Relaxed structures: amorphous SiO2/HfO2 with an oxide layer of 75% Nb and 25% Ti

Each slab has the added oxide between SiO2 below and HfO2 above. Learned potentials melted, quenched and relaxed it. DFT then relaxed only its middle, for up to 12 steps.

A slab (Hf24Nb6O115Si24Ti2), relaxed in r2SCAN:
171
Lattice="10.5 0 0 0 10.5 0 0 0 30" pbc="T T F"
O 3.78 10.468 5.346
O 1.109 0.936 5.425
O 9.047 0.356 5.636
O 6.567 9.819 5.605
O 8.426 7.992 5.763
Si 2.573 0.771 6.106
Si 8.095 9.594 6.137
Si 10.237 1.318 6.26
O 10.096 2.97 6.27
O 6.473 6.124 6.262
Si 5.128 10.182 6.27
O 3.135 2.263 6.444
O 8.878 5.301 6.509
Si 7.968 6.648 6.619
O 5.051 3.951 6.789
O 5.435 1.147 6.952
Si 4.541 2.48 7.24
Si 9.962 4.317 7.232
O 4.681 8.892 7.155
Si 5.628 5.337 7.412
O 0.673 5.413 7.512
O 2.347 10.496 7.541
O 8.275 9.634 7.75
O 10.433 0.871 7.815
O 2.32 7.533 7.93
O 4.578 6.407 8.02
O 7.896 7.128 8.188
Si 3.906 7.888 8.169
Si 0.96 6.769 8.405
O 10.276 7.886 8.393
Si 1.273 0.52 8.646
O 6.603 4.826 8.611
O 9.624 3.639 8.679
Si 8.754 8.41 8.702
O 4.354 2.448 8.847
O 1.925 1.742 9.497
O 4.182 8.323 9.706
O 1.053 9.848 9.706
O 1.087 6.271 9.939
Si 3.315 2.361 10.078
Si 9.153 3.518 10.238
Si 6.496 5.168 10.202
O 8.828 8.799 10.242
O 6.281 6.769 10.481
O 8.963 1.946 10.659
O 7.874 4.452 10.677
O 2.843 3.754 10.762
Si 5.352 8.074 10.787
O 6.389 9.316 10.761
O 5.232 4.598 11.027
O 10.309 4.008 11.242
O 4.16 1.631 11.254
Si 1.286 9.761 11.306
Si 1.471 6.687 11.449
Si 7.836 9.115 11.46
O 3.015 6.166 11.648
Si 3.757 4.706 11.706
O 1.101 8.221 11.712
O 2.766 10.073 11.79
O 0.23 0.304 11.964
Si 9.319 1.094 12.014
O 8.179 10.47 12.221
O 4.793 8.193 12.292
O 7.966 7.859 12.498
O 0.525 6.04 12.596
Si 10.443 4.563 12.739
Nb 3.948 0.657 12.885
O 9.289 2.008 13.33
O 3.912 4.23 13.256
O 1 3.649 13.53
O 9.092 4.557 13.672
O 5.478 1.186 13.79
O 2.703 1.587 13.77
Si 4.632 8.251 13.898
Nb 7.528 7.181 14.217
O 6.474 5.66 14.335
O 4.035 6.839 14.322
O 3.828 9.567 14.349
Si 8.767 3.097 14.41
O 6.153 8.384 14.554
O 7.225 2.903 14.727
Nb 2.397 3.287 14.716
Ti 4.693 5.235 14.857
O 2.592 5.091 15.352
Ti 5.824 1.994 15.51
O 8.733 7.531 15.507
O 4.329 3.12 15.578
O 9.576 2.933 15.796
O 1.706 2.594 16.205
O 5.363 0.421 16.304
O 4.737 5.414 16.646
O 3.686 7.976 16.672
Nb 3.857 9.785 16.762
O 0.946 7.554 16.947
Hf 2.453 6.327 16.959
O 2.19 0.021 17.194
O 0.84 4.867 17.213
O 6.238 2.912 17.282
Nb 0.084 3.274 17.385
Hf 9.578 8.022 17.382
Hf 4.385 3.714 17.805
O 7.618 8.791 18.011
O 9.062 6.569 18.438
O 9.206 3.97 18.453
O 2.966 5.184 18.591
O 4.261 9.872 18.567
O 0.838 1.928 18.674
O 3.523 1.99 18.725
O 8.69 1.584 18.832
O 9.901 9.294 18.939
Nb 2.242 0.42 19.149
Hf 7.306 3.248 19.088
O 5.134 7.2 19.181
Hf 7.091 7.277 19.356
Hf 7.679 10.376 19.414
O 5.32 3.762 19.508
O 7.347 5.249 19.602
O 2.134 9.016 19.615
O 6.376 1.441 19.886
Hf 9.407 5.391 20.207
O 0.617 6.738 20.339
Hf 4.342 8.605 20.283
O 6.388 9.072 20.325
Hf 10.042 1.989 20.394
O 0.548 4.051 20.369
Hf 4.578 2.11 20.528
Hf 2.196 5.311 20.476
O 0.915 0.396 20.616
Hf 0.278 8.779 20.599
O 3.555 0.323 20.81
O 8.558 3.431 20.904
O 8.539 7.22 20.917
O 8.838 0.163 20.983
O 3.217 3.611 21.02
O 3.216 7.045 21.019
O 4.634 1.88 22.596
O 9.881 1.879 22.591
O 4.633 5.381 22.597
O 9.884 5.375 22.589
O 4.637 8.877 22.595
O 9.883 8.877 22.59
O 2.108 1.882 22.793
O 7.354 1.881 22.784
O 2.107 5.383 22.791
O 7.356 5.383 22.784
O 2.106 8.884 22.793
O 7.358 8.88 22.785
Hf 3.222 0.132 23.084
Hf 8.471 0.132 23.072
Hf 3.223 3.634 23.081
Hf 8.471 3.631 23.07
Hf 3.22 7.134 23.083
Hf 8.473 7.131 23.071
Hf 0.635 1.881 24.177
Hf 5.888 1.879 24.178
Hf 0.634 5.379 24.177
Hf 5.89 5.381 24.178
Hf 0.633 8.88 24.178
Hf 5.89 8.878 24.178
O 9.842 0.131 24.546
O 9.841 3.632 24.545
O 9.841 7.131 24.546
O 1.782 0.132 24.608
O 4.596 0.13 24.553
O 7.037 0.13 24.6
O 1.783 3.632 24.605
O 4.595 3.634 24.553
O 7.035 3.631 24.597
O 1.78 7.132 24.606
O 4.594 7.136 24.553
O 7.038 7.13 24.601

A slab (Hf24Nb6O115Si24Ti2), relaxed in r2SCAN:
171
Lattice="10.5 0 0 0 10.5 0 0 0 30" pbc="T T F"
O 0.8 4.905 5.505
O 2.121 7.28 5.489
O 3.674 9.359 5.794
O 4.831 1.484 5.899
O 0.813 2.128 5.851
O 10.127 7.461 5.86
O 3.021 3.514 5.966
Si 0.868 6.426 6.073
O 6.137 9.443 6.13
Si 1.425 3.586 6.254
O 0.05 10.174 6.263
Si 4.831 10.38 6.373
Si 3.241 7.932 6.461
O 5.405 4.219 6.639
O 4.287 6.705 6.646
Si 4.372 2.923 6.654
Si 9.913 8.779 6.814
O 6.742 6.724 6.882
Si 0.687 0.964 7
O 8.355 8.876 7.044
Si 6.857 8.357 7.126
Si 5.452 5.758 7.252
O 2.126 0.716 7.743
O 1.055 6.288 7.692
O 1.073 3.748 7.829
O 2.691 8.242 7.979
O 4.603 10.493 7.965
O 10.264 1.556 8.224
O 4.023 2.496 8.198
O 0.096 8.623 8.276
Si 3.498 0.993 8.595
Si 1.317 7.613 8.582
O 6.269 8.581 8.612
O 5.309 5.519 8.859
Si 0.381 2.865 8.983
O 9.551 3.741 9.464
Si 5.905 8.506 10.134
O 3.499 0.763 10.193
O 1.601 7.613 10.163
Si 4.732 5.162 10.335
O 3.196 5.648 10.349
O 4.397 7.924 10.317
O 1.129 2.55 10.402
O 5.808 10.019 10.582
O 4.65 3.596 10.697
O 7.173 3.558 10.744
Si 3.033 7.187 10.792
Si 8.774 3.708 10.883
O 7.201 7.97 10.952
Si 4.666 0.358 11.261
O 9.197 2.309 11.624
Si 5.886 3.084 11.586
O 5.557 5.778 11.615
O 5.614 1.536 11.789
O 9.204 4.937 11.816
Nb 0.498 2.154 12.231
O 2.957 7.319 12.382
Si 7.515 8.315 12.519
O 1.968 1.075 12.62
O 4.027 10.113 12.568
O 7.774 9.883 12.847
O 0.352 6.346 12.91
O 8.828 7.529 12.995
O 5.918 3.523 13.17
Si 9.12 5.893 13.169
Si 6.016 6.128 13.174
O 6.188 7.762 13.278
O 1.083 9.136 13.345
O 10.007 0.817 13.46
O 0.735 3.447 13.488
O 7.476 5.529 13.512
Si 3.132 0.514 13.573
Nb 1.62 7.353 13.695
Si 8.484 0.366 13.899
O 4.083 1.767 13.986
O 4.831 5.765 14.214
O 7.376 1.475 14.348
O 2.2 5.369 14.634
Nb 5.725 2.381 14.657
O 9.692 5.376 14.732
Ti 0.391 9.761 14.913
O 2.512 0.011 14.986
O 3.064 7.612 15.093
Si 3.588 6.099 15.18
O 9.029 10.133 15.273
Nb 0.711 4.103 15.386
O 0.228 8.005 15.41
O 10.051 2.71 15.931
O 5.641 3.732 15.888
O 2.231 3.108 16.195
Ti 9.668 6.638 16.39
O 4.486 1.685 16.49
O 0.658 0.276 16.584
O 3.89 5.528 16.673
Hf 2.559 0.983 16.846
O 8.025 6.209 16.831
O 0.53 5.394 16.867
O 7.627 0.997 17.034
Nb 9.408 1.177 17.03
Nb 4.136 3.623 17.197
O 9.828 7.331 18.18
O 3.142 2.329 18.437
O 2.941 10.239 18.407
O 5.234 4.383 18.516
O 9.331 2.256 18.551
O 9.306 10.219 18.587
O 2.578 4.77 18.744
O 2.541 7.374 18.699
O 6.034 2.086 18.889
Hf 7.997 6.261 18.895
O 6.048 7.025 18.853
O 9.585 4.939 19.037
Hf 0.889 6.084 19.011
O 6.04 10.025 18.97
Hf 4.186 6.23 19.099
Hf 7.656 0.919 19.228
Hf 4.463 0.87 19.291
O 8.061 7.739 20.237
Hf 2.483 8.87 20.205
Hf 9.707 9.048 20.217
O 0.873 2.413 20.302
Hf 9.676 3.404 20.305
Hf 2.524 3.451 20.333
Hf 6.016 3.545 20.349
O 0.717 7.65 20.347
Hf 6.129 8.578 20.324
O 7.465 5.022 20.511
O 4.258 7.705 20.51
O 7.844 2.425 20.617
O 4.27 2.36 20.699
O 0.878 10.117 20.737
O 0.927 4.945 20.752
O 4.324 4.993 20.756
O 4.178 10.153 20.81
O 7.857 10.155 20.809
O 2.555 3.784 22.398
O 6.052 3.785 22.4
O 9.554 3.78 22.402
O 2.554 9.032 22.414
O 6.053 9.033 22.414
O 9.553 9.029 22.413
O 2.555 1.058 22.601
O 6.057 1.058 22.604
O 9.555 1.052 22.606
O 2.554 6.31 22.599
O 6.059 6.31 22.604
O 9.556 6.308 22.6
Hf 0.805 5.195 22.884
Hf 4.305 5.198 22.884
Hf 7.807 5.196 22.887
Hf 0.806 10.443 22.897
Hf 4.305 10.445 22.897
Hf 7.804 10.443 22.899
Hf 2.556 2.534 23.983
Hf 6.056 2.533 23.985
Hf 9.556 2.529 23.986
Hf 2.555 7.777 23.993
Hf 6.057 7.779 23.995
Hf 9.557 7.776 23.993
O 0.806 1.385 24.416
O 4.306 1.387 24.414
O 7.806 1.384 24.419
O 0.808 3.824 24.355
O 4.302 3.826 24.355
O 7.801 3.822 24.357
O 0.805 6.63 24.415
O 4.305 6.631 24.413
O 7.811 6.629 24.418
O 0.805 9.071 24.369
O 4.304 9.071 24.369
O 7.801 9.07 24.371

A slab (Hf24Nb6O115Si24Ti2), relaxed in r2SCAN:
171
Lattice="10.5 0 0 0 10.5 0 0 0 30" pbc="T T F"
O 8.537 1.519 5.438
O 7.318 6.586 5.54
O 7.627 9.33 5.474
O 8.149 4.062 5.713
O 9.685 7.836 5.67
O 0.241 3.421 5.781
O 1.026 5.926 5.944
Si 9.214 2.897 6.097
O 5.529 4.662 6.085
Si 8.112 7.9 6.104
Si 7.677 0.293 6.169
O 2.837 4.144 6.332
Si 7.079 5.138 6.274
Si 0.442 7.311 6.523
O 6.146 0.677 6.602
Si 1.261 4.443 6.582
O 1.574 8.473 6.789
Si 4.309 4.074 7.011
O 4.557 2.524 7.323
O 8.451 0.153 7.586
O 9.367 2.627 7.695
O 7.882 7.853 7.725
Si 5.653 1.527 7.921
O 7.405 5.312 7.866
O 10.353 6.924 7.974
O 3.285 7.091 8.086
O 0.984 4.418 8.202
Si 2.449 8.462 8.172
O 4.376 4.827 8.445
Si 8.473 1.536 8.455
O 7.002 2.208 8.525
O 3.362 9.729 8.52
Si 7.291 6.694 8.714
O 5.745 7.101 8.863
Si 4.351 6.326 9.021
O 5.144 0.738 9.191
Si 0.123 7.513 9.477
O 1.51 8.337 9.475
O 2.541 1.484 9.608
Si 3.68 0.321 9.679
Si 0.304 4.575 9.714
O 8.896 0.849 9.909
O 9.587 8.652 9.949
O 9.222 4.158 10.067
O 8.016 6.461 10.119
O 0.368 6.117 10.275
O 4.009 3.335 10.6
O 1.286 3.652 10.611
O 4.176 6.009 10.596
Si 8.992 9.94 10.747
Si 2.531 2.652 10.753
O 6.459 4.507 10.887
Si 8.061 5.01 10.885
Si 4.824 4.62 11.175
O 3.928 0.008 11.256
O 7.564 9.34 11.338
O 9.945 10.243 12.044
O 2.442 1.92 12.206
O 8.577 5.272 12.408
Si 3.598 0.843 12.64
O 4.322 4.622 12.732
Si 7.376 8.492 12.725
O 6.735 6.985 12.803
O 3.379 7.257 13.035
O 4.759 1.825 13.325
O 8.868 8.28 13.354
Si 10.088 9.357 13.407
O 6.644 4.308 13.587
Si 7.486 5.715 13.562
O 0.996 8.634 13.586
O 6.453 9.398 13.699
O 3.224 10.23 13.707
O 1.33 4.931 13.828
Ti 3.011 5.648 13.899
Ti 2.759 8.488 14.169
Nb 5.184 3.415 14.307
O 9.804 10.273 14.744
O 9.574 3.783 14.875
Si 0.46 4.523 15.146
O 3.997 4.542 15.134
O 7.675 6.04 15.125
O 2.486 6.822 15.254
Nb 5.834 9.333 15.493
O 4.165 8.635 15.563
O 6.352 3.018 15.79
O 5.824 0.54 16.028
O 1.756 0.826 16.037
O 1.44 3.628 16.091
O 0.197 5.839 16.147
Hf 8.344 3.066 16.299
Nb 0.212 10.469 16.387
O 1.112 8.714 16.503
O 6.998 8.37 16.574
O 9.931 1.79 16.861
O 3.734 2.177 16.871
Nb 1.494 6.912 16.982
Hf 7.385 6.471 17.133
Nb 1.989 2.379 17.366
O 8.289 4.595 17.479
Hf 5.591 1.799 17.634
O 3.007 5.867 17.573
O 7.64 1.892 17.837
O 9.715 9.992 17.998
O 5.834 6.196 18.349
O 8.888 6.908 18.416
O 1.231 1.032 18.659
O 5.397 0.271 18.776
O 2.686 3.531 18.787
O 5.324 3.591 18.8
O 1.021 7.163 18.809
O 0.092 3.488 18.873
Hf 9.418 1.615 19.028
Nb 3.939 5.13 19.058
Hf 9.164 4.989 19.447
Hf 9.157 8.738 19.422
O 3.902 6.998 19.753
O 7.248 8.433 19.793
O 8.35 0.161 20.027
O 8.322 3.14 19.959
O 7.522 5.518 20.433
Hf 5.927 7.036 20.38
Hf 6.359 10.371 20.445
Hf 1.398 3.504 20.506
Hf 6.466 3.593 20.539
O 2.532 5.217 20.509
Hf 1.687 0.356 20.624
Hf 1.937 7.288 20.617
O 2.57 9.108 20.57
O 0.015 1.709 20.907
O 2.68 1.943 20.92
O 5.091 5.122 20.923
O 10.443 8.671 20.913
O 5.706 1.778 20.977
O 10.463 5.188 20.955
O 5.21 8.83 21.075
O 1.159 0.036 22.638
O 6.404 0.044 22.614
O 1.159 3.529 22.637
O 6.407 3.534 22.616
O 1.158 7.033 22.639
O 6.405 7.038 22.618
O 3.876 0.037 22.818
O 9.132 0.033 22.822
O 3.878 3.536 22.82
O 9.132 3.531 22.824
O 3.875 7.037 22.816
O 9.133 7.034 22.826
Hf 4.995 1.787 23.099
Hf 10.25 1.782 23.119
Hf 4.994 5.287 23.099
Hf 10.247 5.282 23.121
Hf 4.993 8.789 23.097
Hf 10.248 8.785 23.121
Hf 2.414 0.035 24.219
Hf 7.655 0.036 24.203
Hf 2.414 3.533 24.218
Hf 7.655 3.532 24.205
Hf 2.414 7.035 24.219
Hf 7.655 7.035 24.205
O 1.119 1.786 24.596
O 3.563 1.784 24.636
O 6.363 1.791 24.575
O 8.805 1.781 24.637
O 1.117 5.284 24.595
O 3.561 5.286 24.634
O 6.362 5.289 24.573
O 8.801 5.282 24.637
O 1.118 8.786 24.596
O 3.562 8.785 24.635
O 6.363 8.794 24.568
O 8.802 8.785 24.639

A slab (Hf24Nb6O115Si24Ti2), relaxed in r2SCAN:
171
Lattice="10.5 0 0 0 10.5 0 0 0 30" pbc="T T F"
O 0.289 7.352 5.497
O 8.168 8.371 5.495
O 5.524 9.154 5.627
O 7.539 0.433 5.655
O 8.546 5.795 5.705
O 2.95 8.216 5.702
O 7.878 3.098 6.031
Si 9.219 7.242 6.03
Si 7.068 9.426 6.097
O 3.415 0.221 6.357
O 9.895 1.526 6.424
O 10.325 4.081 6.402
Si 1.636 7.568 6.423
Si 4.06 9.236 6.356
Si 8.265 1.59 6.532
Si 8.732 4.411 6.523
O 1.94 2.366 6.55
Si 0.412 2.685 6.967
O 2.099 6.208 7.196
Si 2.875 1.327 7.401
O 9.375 7.399 7.647
O 1.203 8.597 7.613
O 7.112 9.356 7.729
O 4.313 8.902 7.907
O 4.19 2.051 8.047
O 7.849 1.303 8.111
O 8.316 4.594 8.067
Si 10.303 8.498 8.41
O 9.588 9.929 8.361
O 1.874 0.763 8.591
O 0.317 2.795 8.595
O 5.764 4.244 8.596
O 3.12 4.274 8.621
Si 2.657 5.803 8.67
Si 8.041 10.284 8.696
Si 4.426 3.384 8.949
Si 7.151 4.825 9.145
O 3.954 6.67 9.126
Si 4.184 8.269 9.362
Si 1.02 1.733 9.623
O 7.18 6.415 9.597
O 1.412 5.9 9.741
O 0.01 8.086 9.953
O 2.862 8.789 10.182
O 7.793 9.868 10.208
O 5.368 8.825 10.342
O 4.444 2.941 10.495
O 0.271 0.618 10.561
O 1.678 2.729 10.735
O 7.507 4.336 10.681
Si 0.352 6.683 10.685
O 5.975 0.911 10.943
Si 7.804 5.929 11.069
O 9.425 6.051 11.09
Si 6.426 9.866 11.054
Si 4.772 1.784 11.565
O 3.606 0.616 11.753
Ti 3.09 9.399 11.844
O 1.075 6.942 12.121
Si 0.26 0.281 12.15
Si 1.39 2.905 12.331
O 7.025 6.647 12.262
O 10.436 3.643 12.567
O 1.246 9.418 12.597
O 6.658 9.455 12.584
O 9.289 10.466 12.602
O 4.081 8.238 12.754
O 1.115 1.401 12.912
O 5.054 2.473 12.981
O 2.59 3.606 13.111
O 4.853 5.456 13.4
Si 0.757 7.94 13.351
Nb 5.502 7.111 13.474
O 9.76 8.155 13.824
Nb 8.229 9.389 13.866
Si 9.783 3.818 14.04
O 8.203 4.151 14.151
Nb 4.186 3.54 14.346
O 1.691 7.5 14.592
O 7.092 7.904 14.567
O 0.111 5.039 14.728
O 10.002 2.441 14.893
O 8.298 0.014 15.165
O 5.852 3.716 15.338
O 4.939 7.267 15.335
O 3.538 2.159 15.38
O 3.178 4.891 15.482
Si 7.388 4.15 15.579
Nb 1.597 5.818 15.575
O 7.361 5.687 16.168
Nb 6.51 7.333 16.446
O 1.181 0.807 16.554
Nb 10.303 2.056 16.712
O 8.203 3.352 16.733
O 1.008 3.428 16.841
Ti 3.076 1.122 16.897
O 4.207 10.283 16.877
O 7.78 8.575 16.959
O 1.14 6.089 17.262
O 5.576 7.729 18.086
O 3.408 2.442 18.223
O 9.755 0.345 18.413
O 9.778 2.859 18.524
O 6.245 2.733 18.62
O 6.238 5.253 18.634
O 2.683 8.126 18.589
O 2.604 0.141 18.71
Hf 0.885 4.375 18.722
O 9.581 5.367 18.675
O 9.891 8.233 18.66
Hf 8.188 9.451 18.714
Hf 7.94 4.005 18.842
O 2.855 5.068 18.828
Hf 4.416 9.37 18.775
O 6.316 10.341 18.759
Hf 4.607 3.978 19.02
Hf 1.053 9.257 19.077
O 1.173 2.711 20.045
O 7.823 7.909 20.007
Hf 6.303 1.384 20.119
Hf 9.809 1.537 20.14
Hf 2.785 6.719 20.118
Hf 6.169 6.709 20.096
Hf 9.674 6.772 20.125
Hf 2.827 1.554 20.154
O 8.062 2.649 20.344
O 4.514 7.907 20.349
O 4.481 0.131 20.51
O 8.144 0.142 20.545
O 4.522 2.68 20.533
O 0.925 5.434 20.522
O 1.044 7.896 20.514
O 0.93 0.152 20.605
O 4.556 5.37 20.612
O 7.952 5.402 20.587
O 2.758 1.29 22.248
O 6.254 1.287 22.247
O 9.757 1.285 22.247
O 2.75 6.538 22.243
O 6.257 6.536 22.245
O 9.759 6.535 22.245
O 2.756 4.012 22.438
O 6.257 4.01 22.438
O 9.757 4.007 22.434
O 2.757 9.264 22.439
O 6.256 9.26 22.437
O 9.757 9.259 22.436
Hf 1.006 5.129 22.727
Hf 4.506 5.128 22.726
Hf 8.008 5.127 22.727
Hf 1.008 10.38 22.73
Hf 4.508 10.38 22.731
Hf 8.007 10.378 22.729
Hf 2.756 2.544 23.831
Hf 6.256 2.542 23.83
Hf 9.757 2.543 23.829
Hf 2.755 7.792 23.827
Hf 6.256 7.793 23.826
Hf 9.757 7.792 23.828
O 1.007 1.252 24.202
O 4.507 1.253 24.203
O 8.006 1.251 24.199
O 1.006 6.501 24.201
O 4.503 6.502 24.194
O 8.008 6.501 24.197
O 1.004 3.694 24.256
O 4.506 3.694 24.256
O 8.008 3.693 24.257
O 1.005 8.943 24.257
O 4.507 8.943 24.256
O 8.006 8.942 24.256

A slab (Hf24Nb6O115Si24Ti2), relaxed in r2SCAN:
171
Lattice="10.5 0 0 0 10.5 0 0 0 30" pbc="T T F"
O 8.62 4.161 5.429
O 5.714 4.137 5.621
O 0.747 5.16 5.586
O 2.702 7.331 5.714
O 5.277 7.773 5.9
O 3.892 2.138 6.048
O 7.341 6.293 6.038
Si 7.195 4.681 6.099
Si 10.064 4.243 6.248
O 3.81 9.864 6.226
O 3.202 4.806 6.337
Si 2.022 5.938 6.303
Si 4.367 3.67 6.471
Si 3.845 8.242 6.468
O 0.061 2.708 6.597
O 7.486 8.92 6.686
Si 6.628 7.547 6.754
O 9.301 0.423 6.867
Si 3.911 0.792 7.006
Si 8.727 9.537 7.518
O 7.202 4.192 7.637
O 9.757 8.275 7.6
Si 9.943 1.676 7.721
O 9.688 4.899 7.699
O 1.394 6.51 7.686
O 2.667 0.768 8.017
O 5.21 1.019 8.002
O 4.679 3.568 8.06
O 3.847 7.892 8.072
O 6.277 7.185 8.321
Si 0.535 7.675 8.406
Si 8.517 4.153 8.556
O 8.979 2.593 8.673
O 1.433 8.998 8.65
O 0.371 0.977 8.853
Si 5.148 2.332 8.989
O 8.257 10.079 8.968
Si 1.675 0.043 9.054
Si 4.896 7.31 9.179
O 8.357 5.2 9.773
O 0.142 6.883 9.76
O 6.492 2.808 9.857
O 4.477 5.995 9.976
O 4.067 2.035 10.203
O 4.892 8.546 10.267
Si 9.305 6.337 10.472
O 8.458 7.739 10.542
Si 8.302 9.371 10.467
O 2.063 10.45 10.586
O 6.955 9.606 11.316
O 9.467 10.153 11.282
Si 6.52 3.231 11.457
Si 4.846 5.882 11.562
O 5.587 4.504 11.739
Si 5.719 8.631 11.667
Si 4.144 1.948 11.835
O 9.789 5.496 11.78
O 5.911 7.04 12.006
O 7.913 3.69 12.109
Si 2.278 10.1 12.133
O 5.735 2.012 12.194
O 3.486 5.956 12.438
O 3.409 0.69 12.524
O 3.424 3.242 12.517
O 2.651 8.573 12.503
Si 8.936 4.683 12.924
Si 9.818 10.174 12.866
O 5.084 9.288 12.983
O 0.912 10.357 12.963
O 9.072 8.885 13.55
Ti 2.597 7.068 13.595
O 9.226 0.854 13.83
O 0.732 7.132 13.766
O 9.587 3.586 13.925
O 8.582 5.981 13.872
Nb 3.058 3.777 14.294
O 1.466 2.936 14.389
Ti 9.666 7.3 14.553
Si 4.971 8.996 14.569
O 6.431 1.007 14.659
O 3.963 7.706 14.813
O 2.671 5.548 14.885
Nb 10.275 2.269 15.13
O 6.453 8.769 15.118
Hf 7.862 10.262 15.175
O 4.035 2.729 15.406
O 4.089 10.153 15.39
O 1.233 0.792 15.623
O 5.137 5.498 15.98
O 9.389 8.841 15.982
Hf 5.346 1.275 16.217
O 9.081 1.176 16.322
O 7.929 5.358 16.324
O 10.395 6.564 16.274
O 1.841 8.399 16.398
O 10.305 3.436 16.537
Nb 2.321 10.208 16.567
Nb 3.779 6.65 16.785
O 6.259 2.93 16.92
O 6.873 0.154 17.043
Nb 6.427 4.728 17.158
Hf 9.578 5.073 17.521
Nb 10.38 8.184 17.454
O 2.61 5.726 17.651
O 3.663 0.604 17.751
O 4.26 8.042 17.971
O 0.948 10.147 17.99
Hf 8.45 0.72 18.238
O 9.207 6.939 18.395
O 5.237 5.524 18.508
O 7.983 4.354 18.619
O 9.022 9.325 18.558
O 0.561 4.797 19
O 1.007 7.954 19.208
O 9.773 1.958 19.268
O 4.28 2.839 19.406
O 7.179 1.544 19.498
Hf 3.91 0.952 19.734
O 1.881 1.319 20.026
Hf 4.673 8.168 19.994
Hf 0.982 9.902 20.006
Hf 4.393 4.676 20.096
O 6.555 7.6 20.148
Hf 0.768 3.045 20.161
Hf 8.54 7.905 20.205
O 5.279 10.075 20.154
Hf 7.889 3.18 20.258
Hf 1.214 6.235 20.334
O 3.322 6.61 20.33
O 2.828 9.535 20.673
O 2.387 4.322 20.767
O 6.238 4.263 20.809
O 9.67 3.943 20.913
O 9.836 6.643 20.9
O 9.701 9.553 20.867
O 0.957 2.921 22.415
O 4.456 2.927 22.413
O 7.964 2.921 22.415
O 0.961 8.171 22.423
O 4.459 8.175 22.421
O 7.968 8.17 22.424
O 0.956 0.198 22.618
O 4.458 0.201 22.613
O 7.96 0.197 22.617
O 0.959 5.449 22.616
O 7.961 5.45 22.613
O 4.46 5.453 22.608
Hf 2.71 4.339 22.897
Hf 6.209 4.34 22.896
Hf 9.71 4.336 22.901
Hf 2.706 9.587 22.905
Hf 6.208 9.588 22.905
Hf 9.71 9.585 22.909
Hf 0.957 1.676 24.003
Hf 4.457 1.676 23.997
Hf 7.958 1.674 24.001
Hf 0.96 6.922 24.007
Hf 4.461 6.923 24.003
Hf 7.963 6.921 24.006
O 2.708 0.53 24.427
O 6.206 0.53 24.425
O 9.706 0.528 24.431
O 2.707 2.971 24.372
O 6.206 2.97 24.367
O 9.707 2.97 24.377
O 2.713 5.776 24.425
O 6.21 5.777 24.424
O 9.709 5.775 24.429
O 2.708 8.219 24.379
O 6.211 8.219 24.377
O 9.713 8.217 24.386
